Relaxed point defects in ThCoGe (P63/mmc)

Each is one defect in a periodic cell, named by the atoms that it adds and removes. Nearby atoms may have rearranged, and its site needn't be the most stable one. Unless it was free, the lattice is the bulk crystal's, which may come from another functional.

One Th vacancy (Co16Ge16Th15, net moment 15 μB), relaxed in r2SCAN:
47
Lattice="-6.2305 -3.5972 -7.9961 2.0768 10.7915 0 4.1536 21.583 -15.9922" pbc="T T T"
Co 0.058 23.888 -22.078
Ge -0.048 26.282 -22.01
Th 2.027 25.137 -19.968
Th 0.087 21.526 -19.929
Ge -0.051 16.8 -18.055
Ge -2.109 13.186 -17.999
Co -2.104 15.587 -18.047
Co 0.142 19.23 -18.029
Co 2.057 22.805 -17.916
Ge 2.189 20.454 -17.65
Th -2.259 10.868 -15.953
Th -0.039 14.445 -15.979
Th -2.062 17.952 -15.994
Th 4.147 28.62 -15.989
Co 2.285 20.522 -14.772
Ge 0.062 19.215 -14.062
Co -2.182 13.246 -13.983
Ge 1.991 22.812 -14.01
Co 4.111 23.923 -13.993
Co 0.068 16.812 -13.926
Ge 4.2 26.323 -13.926
Ge -2.026 15.644 -13.843
Th 4.136 21.565 -12.11
Th -2.167 10.801 -12.029
Th 0.079 14.34 -11.996
Th -4.08 7.288 -11.911
Th 1.99 17.904 -11.924
Ge -0.011 9.608 -10.081
Co 0 12.003 -10.121
Ge -4.15 2.345 -10.049
Co -2.102 8.416 -10.019
Ge 2.11 13.113 -10.028
Co 2.016 15.551 -9.951
Ge -2.104 6.036 -9.759
Co -4.056 6.049 -8.197
Th -2.048 10.831 -7.987
Th 0.006 14.281 -7.992
Th 2.176 18.066 -7.937
Co -2.314 6.096 -6.527
Ge -2.069 8.427 -6.007
Ge 0.069 11.951 -5.964
Co 2.116 13.245 -5.969
Ge 1.928 15.672 -5.963
Co 0.026 9.572 -5.922
Th -0.043 7.24 -3.972
Co -0.024 4.873 -2.023
Ge -0.024 2.461 -1.946

One Co vacancy (Co15Ge16Th16, net moment 11.7 μB), relaxed in r2SCAN:
47
Lattice="-6.2305 -3.5972 -7.9961 2.0768 10.7915 0 4.1536 21.583 -15.9922" pbc="T T T"
Co -0.01 23.921 -21.989
Ge 0.012 26.327 -21.989
Th -2.089 17.92 -19.978
Th 0.04 21.606 -19.977
Co -0.012 19.181 -18.073
Ge -2.087 13.188 -17.989
Co -2.084 15.584 -17.991
Ge -0.006 16.783 -17.991
Ge 2.07 20.375 -17.989
Co 2.068 22.777 -17.938
Th -2.092 10.782 -16.01
Th -0.063 14.411 -16.004
Th 4.153 28.759 -15.997
Co -2.064 13.218 -13.993
Ge -2.116 15.624 -13.993
Co 0.001 16.761 -13.993
Ge 0.004 19.179 -13.993
Co 2.108 20.381 -13.993
Ge 2.021 22.75 -13.993
Ge 4.141 26.392 -13.993
Th -2.092 10.782 -11.976
Th -0.063 14.411 -11.982
Th 2.076 17.967 -11.99
Ge 2.065 13.183 -10.08
Co 2.068 15.579 -10.077
Ge -4.164 2.397 -9.997
Co -4.161 4.792 -9.995
Ge -2.083 5.992 -9.995
Ge -0.007 9.584 -9.997
Co -0.009 11.985 -10.048
Co -2.089 8.39 -9.914
Th -4.166 7.128 -8.008
Th -0.016 7.203 -8.001
Th -2.037 10.814 -8.01
Th 2.073 10.805 -8.011
Th 0.01 14.378 -8.011
Co -2.099 6.009 -5.997
Ge -2.072 8.376 -5.997
Co -0.057 9.614 -5.997
Ge 0.028 12.007 -5.997
Co 2.102 13.204 -5.997
Ge 2.074 15.594 -5.997
Th -2.067 3.587 -3.983
Th -0.016 7.203 -3.993
Th 2.073 10.805 -3.983
Ge -0.011 2.392 -1.914
Co -0.009 4.788 -1.917

One Ge vacancy (Co16Ge15Th16, net moment 12.3 μB), relaxed in r2SCAN:
47
Lattice="-6.2305 -3.5972 -7.9961 2.0768 10.7915 0 4.1536 21.583 -15.9922" pbc="T T T"
Co -0.044 23.961 -22.063
Ge -0.028 26.36 -21.989
Th -2.069 17.942 -19.996
Th -0.068 21.541 -19.988
Th 2.025 25.126 -19.999
Ge -2.133 13.171 -17.991
Co -2.14 15.587 -17.991
Ge -0.017 16.715 -17.991
Co -0.13 19.166 -17.991
Ge 2.035 20.341 -17.991
Co 2.018 22.745 -17.991
Th -2.145 10.75 -15.994
Th -0.052 14.335 -15.983
Th -2.069 17.942 -15.986
Th 4.083 21.561 -15.983
Th 4.139 28.728 -15.979
Ge -2.105 15.569 -13.993
Co -0.028 16.768 -13.993
Ge -0.045 19.154 -13.998
Ge 4.107 26.352 -13.988
Co -2.121 13.17 -13.919
Co 2.04 20.352 -13.919
Ge 2.023 22.748 -13.926
Co 4.104 23.95 -13.86
Th -2.168 10.736 -12.014
Th -0.032 14.413 -12
Th 2.029 17.994 -12.007
Ge -4.196 2.365 -9.995
Co -4.183 4.737 -9.995
Ge -2.145 6.012 -9.995
Co -2.116 8.418 -9.995
Ge -0.048 9.568 -9.995
Co 2.176 13.244 -9.995
Co 1.998 15.48 -9.995
Th -4.245 -0.055 -7.976
Th -2.109 3.622 -7.99
Th -0.048 7.203 -7.983
Co -0.037 9.56 -6.071
Ge -0.054 11.957 -6.064
Co 2.027 13.158 -6.13
Co -2.105 5.976 -5.997
Ge -2.122 8.363 -5.992
Ge 2.03 15.56 -6.002
Th -0.014 7.145 -4.011
Th 2.007 10.769 -4.007
Ge -0.072 2.354 -1.999
Co 0.004 4.746 -1.999
